Relaxed structures from a DFT study of these cases:
- bis(ethylcyclopentadienyl)ruthenium adsorbed on a full inhibitor layer of 1-hexyne (bound by BuCCH → C6H9* + ½ H2; 6.3 per nm²) on bare Ru(0001)
- the reaction Ru(EtCp)2 → C14H17Ru* + H* (by C-H scission; Ru(EtCp)2 = bis(ethylcyclopentadienyl)ruthenium) at a full inhibitor layer of 1-hexyne (bound by BuCCH → C6H9* + ½ H2; 6.3 per nm²) on bare Ru(0001)
- bis(ethylcyclopentadienyl)ruthenium adsorbed on a full inhibitor layer of 1-hexyne (bound by BuCCH → C6H9* + ½ H2; 6.3 per nm²), less one molecule per cell, on bare Ru(0001)
- the reaction Ru(EtCp)2 → C14H17Ru* + H* (by C-H scission; Ru(EtCp)2 = bis(ethylcyclopentadienyl)ruthenium) at a full inhibitor layer of 1-hexyne (bound by BuCCH → C6H9* + ½ H2; 6.3 per nm²), less one molecule per cell, on bare Ru(0001)

They can include metastable forms and reference structures, such as a clean host or a free molecule. Learned potentials proposed many of the starting structures, and made any amorphous part.

A slab (C74H108Ru101), relaxed in r2SCAN+rVV10 with the first 50 atoms held:
283
Lattice="13.485 0 0 -6.7425 11.6784 0 0 0 32.5" pbc="T T F"
Ru 0 1.557 6
Ru 2.697 1.557 6
Ru 5.394 1.557 6
Ru 8.091 1.557 6
Ru 10.788 1.557 6
Ru -1.349 3.893 6
Ru 1.348 3.893 6
Ru 4.045 3.893 6
Ru 6.742 3.893 6
Ru 9.439 3.893 6
Ru -2.697 6.229 6
Ru 0 6.229 6
Ru 2.697 6.229 6
Ru 5.394 6.229 6
Ru 8.091 6.229 6
Ru -4.046 8.564 6
Ru -1.349 8.564 6
Ru 1.348 8.564 6
Ru 4.045 8.564 6
Ru 6.742 8.564 6
Ru -5.394 10.9 6
Ru -2.697 10.9 6
Ru 0 10.9 6
Ru 2.697 10.9 6
Ru 5.394 10.9 6
Ru 1.348 0.779 8.126
Ru 4.045 0.779 8.126
Ru 6.742 0.779 8.126
Ru 9.439 0.779 8.126
Ru 12.136 0.779 8.126
Ru 0 3.114 8.126
Ru 2.697 3.114 8.126
Ru 5.394 3.114 8.126
Ru 8.091 3.114 8.126
Ru 10.788 3.114 8.126
Ru -1.349 5.45 8.126
Ru 1.348 5.45 8.126
Ru 4.045 5.45 8.126
Ru 6.742 5.45 8.126
Ru 9.439 5.45 8.126
Ru -2.697 7.786 8.126
Ru 0 7.786 8.126
Ru 2.697 7.786 8.126
Ru 5.394 7.786 8.126
Ru 8.091 7.786 8.126
Ru -4.046 10.121 8.126
Ru -1.349 10.121 8.126
Ru 1.348 10.121 8.126
Ru 4.045 10.121 8.126
Ru 6.742 10.121 8.126
Ru 5.405 1.549 10.224
Ru 8.085 1.547 10.222
Ru 2.701 1.562 10.222
Ru 10.789 1.556 10.218
Ru -1.337 3.885 10.22
Ru 1.343 3.881 10.227
Ru 4.044 3.894 10.221
Ru 9.445 3.898 10.211
Ru -2.694 6.233 10.213
Ru 2.702 6.232 10.221
Ru 5.402 6.219 10.222
Ru 8.084 6.22 10.219
Ru -4.039 8.569 10.211
Ru -1.335 8.558 10.218
Ru 1.344 8.555 10.228
Ru 4.045 8.567 10.221
Ru -5.402 10.891 10.22
Ru -2.694 10.905 10.215
Ru 2.702 10.902 10.222
Ru 5.403 10.892 10.228
Ru -0.002 1.586 10.274
Ru 6.741 3.924 10.266
Ru 0.006 6.259 10.27
Ru 6.743 8.594 10.267
Ru 0.008 10.931 10.273
Ru 4.073 0.718 12.323
Ru 9.415 0.723 12.319
Ru 1.384 0.77 12.331
Ru 12.099 0.765 12.35
Ru 2.676 3.051 12.333
Ru 5.361 3.103 12.336
Ru 8.129 3.117 12.319
Ru 10.812 3.055 12.305
Ru -1.38 5.447 12.328
Ru 1.387 5.437 12.334
Ru 4.071 5.386 12.323
Ru 9.421 5.394 12.307
Ru -2.668 7.731 12.304
Ru 2.677 7.723 12.33
Ru 5.364 7.772 12.332
Ru 8.132 7.785 12.322
Ru -4.064 10.065 12.306
Ru -1.376 10.12 12.327
Ru 1.392 10.112 12.342
Ru 4.072 10.057 12.327
Ru 6.748 0.669 12.61
Ru -0.006 3.002 12.599
Ru 6.75 5.341 12.589
Ru 0.005 7.677 12.596
Ru 6.751 10.013 12.593
C 5.23 1.793 13.742
C 8.259 1.831 13.725
C -1.518 4.135 13.719
C 1.506 4.129 13.741
C 5.238 6.455 13.731
C 8.26 6.481 13.718
C -1.509 8.813 13.721
C -5.223 11.145 13.732
C 1.518 8.808 13.753
C 5.239 11.118 13.753
C -1.593 2.861 14.146
C 8.321 5.209 14.142
C -1.571 7.539 14.141
C -5.152 9.87 14.144
C 5.182 0.521 14.167
C 8.31 0.568 14.17
C 1.539 2.857 14.168
C 5.199 5.182 14.153
C 1.549 7.53 14.165
C 5.202 9.839 14.16
H 4.376 3.647 15.331
H 2.376 5.98 15.32
H 4.414 8.243 15.278
H 2.352 1.32 15.351
H 9.598 4.17 15.425
C 5.122 4.438 15.439
C 8.563 4.533 15.443
H -2.847 6.503 15.43
C 1.635 6.775 15.444
C -1.809 6.857 15.439
H -3.881 8.756 15.375
C 5.132 9.053 15.423
C -4.901 9.158 15.425
H -2.467 10.716 15.359
H 2.909 11.307 15.441
H 10.596 1.885 15.468
C 1.618 2.123 15.461
C 11.64 2.218 15.466
H 7.956 3.627 15.511
H -1.209 5.945 15.495
H 7.95 8.27 15.486
C -1.672 11.462 15.456
C 1.855 11.602 15.479
H 12.226 1.3 15.56
H 0.67 1.599 15.619
H 6.064 3.9 15.581
H 0.691 6.241 15.59
H 6.09 8.542 15.555
H 1.302 10.662 15.568
H -0.759 10.874 15.597
H -2.178 4.072 16.506
H 8.881 1.768 16.567
C -1.585 3.161 16.637
H -0.543 3.492 16.606
H 1.38 3.921 16.649
H 5.403 6.217 16.644
H 8.952 6.33 16.572
H -2.167 8.65 16.584
H -4.388 10.877 16.625
C 4.821 0.654 16.689
C 8.357 0.816 16.699
H 3.8 1.04 16.668
H 5.468 1.537 16.668
C 1.945 2.983 16.684
H 2.998 3.27 16.658
C 4.825 5.287 16.675
C 8.345 5.424 16.664
H 3.776 5.588 16.67
H 7.308 5.767 16.688
C 1.955 7.605 16.687
C -1.569 7.737 16.663
H 3.007 7.894 16.672
H -0.529 8.073 16.678
H 1.387 8.542 16.678
C 4.788 9.835 16.687
C -5.063 10.015 16.676
H 3.721 10.056 16.693
H 7.409 10.43 16.714
H 5.306 10.802 16.697
H 7.297 1.067 16.767
H 9.912 0.034 17.95
H 4.601 3.561 17.932
H 6.198 4.245 17.944
H 9.752 4.41 17.905
C 8.697 4.686 17.947
H 2.189 5.868 17.927
H -1.352 6.04 17.948
H -2.96 6.696 17.907
C -1.907 6.984 17.941
H 4.63 8.077 17.911
H 8.106 8.285 17.912
H 6.206 8.814 17.927
H -3.737 8.85 17.88
C 5.139 9.046 17.942
C -4.77 9.197 17.927
C 8.826 0.148 17.988
H 2.146 1.27 17.972
H 0.574 2.008 18.004
C 1.641 2.242 17.982
H 10.531 2.298 18.048
C 11.594 2.547 17.996
H 8.15 3.737 17.974
C 5.139 4.514 17.951
H 0.591 6.548 17.953
C 1.649 6.82 17.956
H -2.331 10.648 17.956
H 1.678 10.807 18.03
H -0.664 11.159 17.972
C -1.693 11.538 17.97
H 12.121 1.59 18.094
H -0.518 3.89 18.998
C -1.517 3.476 19.147
C 4.788 0.653 19.243
H 5.337 1.599 19.24
C 2.027 3.013 19.238
H 1.6 4.019 19.229
H -2.207 4.32 19.218
C 4.807 5.265 19.233
C 8.426 5.469 19.224
H 5.283 6.249 19.249
C 1.988 7.559 19.243
C -1.629 7.749 19.227
C 4.791 9.783 19.224
C -5.002 9.949 19.227
H 5.238 10.778 19.229
C 8.445 0.895 19.259
H 7.365 1.028 19.331
H 8.899 1.889 19.294
H 3.108 3.12 19.323
H 3.734 5.421 19.338
H 7.386 5.793 19.276
H 9.049 6.365 19.289
H -0.59 8.078 19.275
H -2.255 8.641 19.311
H 1.535 8.554 19.256
H 3.712 9.913 19.333
H 7.449 10.284 19.311
H -4.364 10.835 19.29
H 3.732 0.899 19.351
H 3.063 7.691 19.356
H 5.09 0.094 20.132
H 8.772 0.349 20.148
H 0.124 0.957 20.147
H 1.67 2.516 20.144
H -1.517 2.97 20.113
H 5.148 4.716 20.114
H 8.631 4.862 20.109
H 1.626 7.018 20.121
H -1.822 7.129 20.106
H -4.788 9.323 20.096
H 5.156 9.26 20.112
H 10.997 1.176 20.796
C -0.339 0.595 21.053
C 11.767 0.717 21.399
H -0.693 4.457 21.824
H 10.068 3.201 21.937
H 10.437 4.924 21.971
H -5.381 11.308 22.144
C -6.429 11.564 22.106
H 1.754 3.543 22.462
C 9.991 4.107 22.542
C 11.552 0.09 22.666
C -0.44 3.915 22.722
H 8.935 4.341 22.683
Ru -0.51 1.742 22.89
H 2.983 10.726 22.912
H 9.593 0.787 23.059
C 0.861 3.43 23.059
C 6.076 11.257 23.101
C 3.479 11.611 23.332
C -1.347 3.559 23.775
C 10.69 3.921 23.883
H 6.264 10.734 24.026
C 0.772 2.772 24.322
H 10.18 3.147 24.465
H 10.601 4.846 24.466
H 1.583 2.292 24.848
C -0.585 2.855 24.761
C 3.545 11.476 24.847
H 4.096 10.582 25.142
H 10.792 0.66 25.287
H 2.545 11.404 25.277
H -0.977 2.455 25.685

A slab (C74H108Ru101), relaxed in r2SCAN+rVV10 with the first 50 atoms held:
283
Lattice="13.485 0 0 -6.7425 11.6784 0 0 0 32.5" pbc="T T F"
Ru 0 1.557 6
Ru 2.697 1.557 6
Ru 5.394 1.557 6
Ru 8.091 1.557 6
Ru 10.788 1.557 6
Ru -1.349 3.893 6
Ru 1.348 3.893 6
Ru 4.045 3.893 6
Ru 6.742 3.893 6
Ru 9.439 3.893 6
Ru -2.697 6.229 6
Ru 0 6.229 6
Ru 2.697 6.229 6
Ru 5.394 6.229 6
Ru 8.091 6.229 6
Ru -4.046 8.564 6
Ru -1.349 8.564 6
Ru 1.348 8.564 6
Ru 4.045 8.564 6
Ru 6.742 8.564 6
Ru -5.394 10.9 6
Ru -2.697 10.9 6
Ru 0 10.9 6
Ru 2.697 10.9 6
Ru 5.394 10.9 6
Ru 1.348 0.779 8.126
Ru 4.045 0.779 8.126
Ru 6.742 0.779 8.126
Ru 9.439 0.779 8.126
Ru 12.136 0.779 8.126
Ru 0 3.114 8.126
Ru 2.697 3.114 8.126
Ru 5.394 3.114 8.126
Ru 8.091 3.114 8.126
Ru 10.788 3.114 8.126
Ru -1.349 5.45 8.126
Ru 1.348 5.45 8.126
Ru 4.045 5.45 8.126
Ru 6.742 5.45 8.126
Ru 9.439 5.45 8.126
Ru -2.697 7.786 8.126
Ru 0 7.786 8.126
Ru 2.697 7.786 8.126
Ru 5.394 7.786 8.126
Ru 8.091 7.786 8.126
Ru -4.046 10.121 8.126
Ru -1.349 10.121 8.126
Ru 1.348 10.121 8.126
Ru 4.045 10.121 8.126
Ru 6.742 10.121 8.126
Ru 5.406 1.549 10.218
Ru 8.087 1.545 10.229
Ru 2.7 1.561 10.215
Ru 10.787 1.556 10.22
Ru -1.337 3.883 10.219
Ru 1.343 3.882 10.223
Ru 4.047 3.894 10.22
Ru 9.444 3.892 10.216
Ru -2.697 6.23 10.211
Ru 2.704 6.229 10.221
Ru 5.404 6.217 10.224
Ru 8.085 6.218 10.22
Ru -4.041 8.567 10.212
Ru -1.337 8.555 10.217
Ru 1.344 8.552 10.224
Ru 4.046 8.564 10.22
Ru -5.402 10.89 10.22
Ru -2.697 10.901 10.211
Ru 2.703 10.902 10.222
Ru 5.403 10.89 10.225
Ru 0 1.585 10.273
Ru 6.751 3.92 10.273
Ru 0.008 6.257 10.268
Ru 6.743 8.593 10.269
Ru 0.006 10.928 10.269
Ru 4.071 0.719 12.302
Ru 9.42 0.711 12.333
Ru 1.387 0.77 12.33
Ru 12.1 0.765 12.342
Ru 2.679 3.05 12.324
Ru 5.366 3.102 12.331
Ru 8.136 3.097 12.344
Ru 10.818 3.054 12.308
Ru -1.38 5.448 12.321
Ru 1.39 5.435 12.336
Ru 4.074 5.383 12.325
Ru 9.421 5.389 12.308
Ru -2.67 7.727 12.304
Ru 2.679 7.719 12.327
Ru 5.362 7.769 12.334
Ru 8.132 7.78 12.326
Ru -4.067 10.062 12.308
Ru -1.382 10.116 12.323
Ru 1.388 10.105 12.335
Ru 4.072 10.055 12.325
Ru 6.74 0.664 12.596
Ru 0.003 2.999 12.6
Ru 6.757 5.334 12.595
Ru -0.001 7.672 12.592
Ru 6.745 10.008 12.597
C 5.227 1.793 13.729
C -1.512 4.149 13.717
C 1.515 4.122 13.739
C 5.241 6.456 13.735
C 8.264 6.475 13.724
C -1.513 8.812 13.719
C 1.51 8.789 13.736
C -5.23 11.142 13.726
C 5.229 11.132 13.748
C 8.251 1.779 13.751
C 5.149 0.521 14.146
C -1.559 2.878 14.146
C -1.574 7.54 14.144
C -5.172 9.867 14.146
C 8.278 0.502 14.167
C 1.562 2.849 14.164
C 5.215 5.181 14.155
C 8.329 5.205 14.154
C 1.545 7.516 14.158
C 5.195 9.857 14.164
H 4.4 3.649 15.342
H 2.38 5.982 15.332
H 4.374 8.302 15.317
H 2.312 10.595 15.312
H 2.465 1.364 15.361
H 10.596 1.947 15.435
H 9.641 4.206 15.433
C 5.146 4.441 15.444
H -2.86 6.516 15.432
C 1.631 6.77 15.443
C -1.821 6.866 15.446
H -3.888 8.835 15.43
C 5.107 9.102 15.443
C -4.93 9.176 15.44
H -2.872 11.097 15.38
C 1.599 11.413 15.442
C -1.852 11.495 15.43
H 12.2 1.285 15.533
C 1.681 2.122 15.46
C 11.654 2.23 15.454
H 8.018 3.609 15.527
C 8.595 4.535 15.456
H -1.223 5.952 15.511
H 7.967 8.256 15.485
H -1.221 10.604 15.496
H 0.763 1.547 15.62
H 6.089 3.903 15.583
H 0.691 6.228 15.587
H 6.055 8.577 15.596
H 0.637 10.911 15.584
H -2.096 4.072 16.537
H 4.369 1.535 16.626
H 2.983 3.384 16.63
H 1.322 3.899 16.645
H 5.432 6.229 16.633
H 8.931 6.344 16.583
H -2.184 8.667 16.575
H -4.593 10.958 16.608
C 8.691 0.54 16.693
C 5.051 0.68 16.678
H 9.761 0.75 16.696
H 6.061 1.104 16.708
H 8.182 1.512 16.677
C 1.959 3.009 16.674
C -1.555 3.127 16.657
H -0.498 3.397 16.676
C 4.854 5.299 16.675
C 8.361 5.415 16.684
H 3.805 5.603 16.67
H 7.313 5.719 16.728
C 1.931 7.616 16.681
C -1.588 7.753 16.666
H 2.978 7.923 16.668
H -0.547 8.083 16.689
H 1.347 8.542 16.662
C 4.776 9.934 16.683
C -5.181 10.038 16.675
H 3.722 10.216 16.664
H 7.261 10.362 16.693
H 5.338 10.875 16.673
H 9.838 4.47 17.893
H 2.192 5.889 17.928
H -3.007 6.756 17.908
C -1.949 7.02 17.95
H 4.549 8.203 17.936
H -3.775 9.004 17.907
C -4.831 9.281 17.95
H -1.336 10.649 17.93
H -2.992 11.168 17.888
C -1.968 11.544 17.935
H 2.37 1.356 17.988
H 11.991 1.475 18.032
H 0.709 1.884 18.005
C 1.741 2.253 17.98
H 10.453 2.301 17.971
C 11.531 2.472 17.971
H 4.623 3.592 17.961
H 8.273 3.712 17.991
H 6.226 4.259 17.951
C 5.17 4.541 17.959
C 8.771 4.69 17.959
H -1.411 6.065 17.978
H 0.581 6.543 17.951
C 1.636 6.832 17.955
H 8.107 8.33 17.966
H 6.143 8.894 17.96
C 5.084 9.158 17.958
H 2.082 10.487 17.955
H 0.518 11.25 17.963
C 1.588 11.464 17.967
C 8.702 0.531 19.241
C 4.975 0.635 19.232
C 2.023 3.093 19.22
C -1.571 3.29 19.194
H -0.505 3.518 19.189
H 1.524 4.065 19.154
H -2.109 4.241 19.226
C 4.853 5.324 19.225
H 5.352 6.298 19.219
C 1.961 7.578 19.241
C -1.672 7.8 19.227
C 4.738 9.912 19.234
C -5.106 10.056 19.23
H 5.187 10.909 19.235
H 9.782 0.656 19.326
H 5.984 1.048 19.296
H 4.275 1.469 19.308
H 8.254 1.53 19.259
H 3.088 3.295 19.332
C 8.491 5.446 19.25
H 3.783 5.509 19.323
H 9.009 6.408 19.277
H -0.618 8.067 19.308
H 1.481 8.56 19.26
H -2.247 8.728 19.265
H 3.661 10.041 19.341
H 7.325 10.321 19.318
H -4.539 10.989 19.263
H 7.427 5.648 19.372
H 3.033 7.739 19.351
H 1.676 2.609 20.135
H 11.703 2.759 20.124
H 5.179 4.788 20.119
H 8.822 4.872 20.12
H 1.619 7.024 20.12
H -1.935 7.213 20.11
H 5.101 9.388 20.122
H -4.838 9.478 20.117
H -1.921 11.67 20.103
H 1.617 11.676 20.132
H -0.194 0.979 20.373
H 0.03 4.52 21.162
C -0.004 0.742 21.41
H 2.237 0.673 21.504
H 10.732 1.346 21.525
H 3.98 11.284 21.669
H 10.876 3.981 21.885
C 1.286 0.579 22.007
C 10.998 0.526 22.199
C 0.161 4.271 22.205
H -2.116 6.413 22.346
C 12.48 0.531 22.415
H 2.389 4.139 22.422
H 9.718 5.98 22.809
C 1.409 4.074 22.873
C -2.353 4.325 22.891
Ru 0.252 2.234 22.966
C -2.712 5.807 23.031
C -0.901 4.083 23.148
H 9.121 0.722 23.263
C 1.093 0.274 23.389
C 10.186 0.628 23.483
C 13.171 0.246 23.64
H 10.531 3.734 23.588
H -2.512 6.161 24.043
H 1.871 0.105 24.117
H 10.494 1.498 24.066
H 3.576 11.421 24.107
C 1.128 3.762 24.24
C -0.292 3.768 24.407
H 12.706 0.052 24.594
H 1.858 3.548 25.005
H -0.824 3.565 25.326

A slab (C60H90Ru100), relaxed in r2SCAN+rVV10 with the first 50 atoms held:
250
Lattice="13.485 0 0 -6.7425 11.6784 0 0 0 27.5" pbc="T T F"
Ru 0 1.557 6
Ru 2.697 1.557 6
Ru 5.394 1.557 6
Ru 8.091 1.557 6
Ru 10.788 1.557 6
Ru -1.349 3.893 6
Ru 1.348 3.893 6
Ru 4.045 3.893 6
Ru 6.742 3.893 6
Ru 9.439 3.893 6
Ru -2.697 6.229 6
Ru 0 6.229 6
Ru 2.697 6.229 6
Ru 5.394 6.229 6
Ru 8.091 6.229 6
Ru -4.046 8.564 6
Ru -1.349 8.564 6
Ru 1.348 8.564 6
Ru 4.045 8.564 6
Ru 6.742 8.564 6
Ru -5.394 10.9 6
Ru -2.697 10.9 6
Ru 0 10.9 6
Ru 2.697 10.9 6
Ru 5.394 10.9 6
Ru 1.348 0.779 8.126
Ru 4.045 0.779 8.126
Ru 6.742 0.779 8.126
Ru 9.439 0.779 8.126
Ru 12.136 0.779 8.126
Ru 0 3.114 8.126
Ru 2.697 3.114 8.126
Ru 5.394 3.114 8.126
Ru 8.091 3.114 8.126
Ru 10.788 3.114 8.126
Ru -1.349 5.45 8.126
Ru 1.348 5.45 8.126
Ru 4.045 5.45 8.126
Ru 6.742 5.45 8.126
Ru 9.439 5.45 8.126
Ru -2.697 7.786 8.126
Ru 0 7.786 8.126
Ru 2.697 7.786 8.126
Ru 5.394 7.786 8.126
Ru 8.091 7.786 8.126
Ru -4.046 10.121 8.126
Ru -1.349 10.121 8.126
Ru 1.348 10.121 8.126
Ru 4.045 10.121 8.126
Ru 6.742 10.121 8.126
Ru 8.086 1.548 10.23
Ru 2.699 1.565 10.215
Ru 5.406 1.552 10.218
Ru 10.787 1.56 10.222
Ru -1.337 3.885 10.221
Ru 1.342 3.885 10.224
Ru 4.046 3.897 10.221
Ru 9.445 3.895 10.219
Ru -2.698 6.234 10.212
Ru 2.703 6.233 10.222
Ru 5.405 6.22 10.224
Ru 8.084 6.221 10.221
Ru -4.041 8.571 10.213
Ru -1.337 8.558 10.218
Ru 1.344 8.555 10.225
Ru 4.046 8.568 10.222
Ru -5.403 10.893 10.22
Ru -2.697 10.905 10.212
Ru 2.703 10.905 10.223
Ru 5.403 10.893 10.226
Ru -0.001 1.59 10.273
Ru 6.751 3.923 10.274
Ru 0.008 6.261 10.268
Ru 6.743 8.596 10.27
Ru 0.006 10.931 10.269
Ru 4.07 0.724 12.301
Ru 9.42 0.717 12.335
Ru 1.385 0.775 12.327
Ru 12.101 0.769 12.34
Ru 2.676 3.055 12.325
Ru 5.366 3.106 12.33
Ru 8.136 3.102 12.347
Ru 10.822 3.059 12.315
Ru 1.388 5.44 12.336
Ru 4.075 5.388 12.326
Ru 9.421 5.394 12.311
Ru -1.379 5.454 12.32
Ru -2.67 7.732 12.305
Ru 2.678 7.723 12.328
Ru 5.362 7.773 12.334
Ru 8.131 7.785 12.327
Ru -4.069 10.067 12.31
Ru -1.382 10.122 12.324
Ru 1.387 10.11 12.335
Ru 4.074 10.06 12.327
Ru 6.741 0.67 12.596
Ru 0.001 3.005 12.61
Ru 6.754 5.34 12.599
Ru -0.003 7.679 12.594
Ru 6.743 10.013 12.601
C 5.226 1.798 13.729
C 1.517 4.133 13.743
C -1.514 4.168 13.726
C 5.239 6.464 13.74
C 8.263 6.48 13.725
C -1.515 8.82 13.722
C 1.509 8.795 13.738
C -5.23 11.15 13.727
C 8.25 1.784 13.753
C 5.228 11.143 13.753
C 5.146 0.524 14.142
C -1.58 7.55 14.148
C -5.17 9.876 14.146
C 8.279 0.506 14.167
C -1.556 2.901 14.164
C 1.564 2.86 14.167
C 5.207 5.19 14.16
C 8.33 5.209 14.153
C 1.546 7.521 14.159
C 5.192 9.867 14.167
H 4.388 3.654 15.337
H 2.367 5.98 15.332
H 4.372 8.311 15.32
H 2.3 10.591 15.31
H 2.469 1.373 15.355
H 10.597 1.962 15.441
H 9.636 4.216 15.445
C 5.133 4.446 15.445
H -2.865 6.525 15.436
C 1.625 6.774 15.443
H -3.892 8.841 15.436
C 5.105 9.112 15.446
C -4.932 9.189 15.444
H -2.871 11.101 15.381
C 1.596 11.415 15.442
C -1.851 11.499 15.427
H 12.2 1.302 15.541
C 1.679 2.123 15.455
C 11.653 2.247 15.469
H 8.012 3.621 15.533
C 8.591 4.546 15.46
H -1.228 5.965 15.517
C -1.827 6.877 15.45
H 7.958 8.273 15.494
H -1.219 10.609 15.491
H 0.764 1.539 15.602
H 6.075 3.908 15.587
H 0.68 6.241 15.585
H 6.053 8.587 15.598
H 0.629 10.923 15.585
H 4.373 1.541 16.62
H -2.091 4.083 16.57
H 5.408 6.23 16.645
H 8.919 6.365 16.571
H -2.193 8.681 16.576
H -4.582 10.976 16.6
C 8.698 0.54 16.691
C 5.058 0.688 16.671
H 9.769 0.741 16.687
H 6.066 1.115 16.693
H 8.197 1.516 16.676
C 1.94 2.995 16.684
C -1.569 3.129 16.69
H -0.508 3.378 16.743
H 2.961 3.38 16.653
H 1.295 3.88 16.668
C 4.833 5.297 16.679
C 8.347 5.437 16.677
H 3.783 5.597 16.672
H 7.299 5.742 16.707
C 1.929 7.616 16.682
C -1.596 7.768 16.669
H 2.979 7.914 16.672
H -0.555 8.1 16.691
H 1.353 8.547 16.661
C 4.774 9.943 16.686
C -5.179 10.062 16.672
H 3.719 10.225 16.666
H 7.266 10.396 16.684
H 5.336 10.884 16.676
H 10.381 2.318 17.937
H 4.614 3.577 17.95
H 9.81 4.509 17.921
H 2.163 5.883 17.929
H 0.564 6.562 17.949
H -3.014 6.777 17.918
H 4.548 8.212 17.938
H -3.79 9.024 17.923
H -1.316 10.663 17.928
H -2.974 11.176 17.894
C -1.951 11.556 17.933
H 2.366 1.317 17.953
H 11.888 1.441 18.023
H 0.696 1.818 17.977
C 1.723 2.203 17.969
C 11.463 2.453 17.979
H 8.244 3.752 18.005
H 6.207 4.266 17.959
C 5.148 4.533 17.96
C 8.742 4.729 17.966
H -1.419 6.085 17.989
C 1.622 6.835 17.954
C -1.956 7.04 17.957
H 8.085 8.369 17.976
H 6.141 8.903 17.962
C 5.081 9.168 17.961
C -4.843 9.313 17.955
H 2.087 10.492 17.96
H 0.525 11.255 17.961
C 1.595 11.469 17.968
C 8.701 0.54 19.243
C 4.999 0.658 19.222
H 8.264 1.543 19.247
C 1.985 3.004 19.236
C -1.665 3.212 19.249
H 1.413 3.936 19.241
C 4.809 5.3 19.23
C 8.439 5.507 19.238
H 5.284 6.285 19.234
C 1.956 7.577 19.24
C -1.674 7.83 19.227
C 4.736 9.917 19.239
C -5.118 10.102 19.228
H 5.189 10.913 19.245
H 9.781 0.654 19.344
H 6.006 1.077 19.272
H 4.295 1.489 19.295
H -0.588 3.345 19.345
H 3.036 3.277 19.325
H -2.119 4.206 19.261
H 3.734 5.458 19.325
H 7.377 5.74 19.317
H 8.982 6.455 19.269
H 3.03 7.724 19.35
H -0.623 8.113 19.291
H 1.489 8.566 19.258
H -2.26 8.751 19.267
H 3.66 10.05 19.345
H 7.327 10.426 19.273
H -4.498 10.999 19.287
H 4.856 0.025 20.1
H 8.337 0.016 20.129
H 1.714 2.438 20.13
H 11.469 2.681 20.138
H 5.144 4.764 20.121
H 8.722 4.937 20.126
H 1.606 7.028 20.117
H -1.916 7.246 20.118
H 5.092 9.384 20.124
H -4.917 9.502 20.119
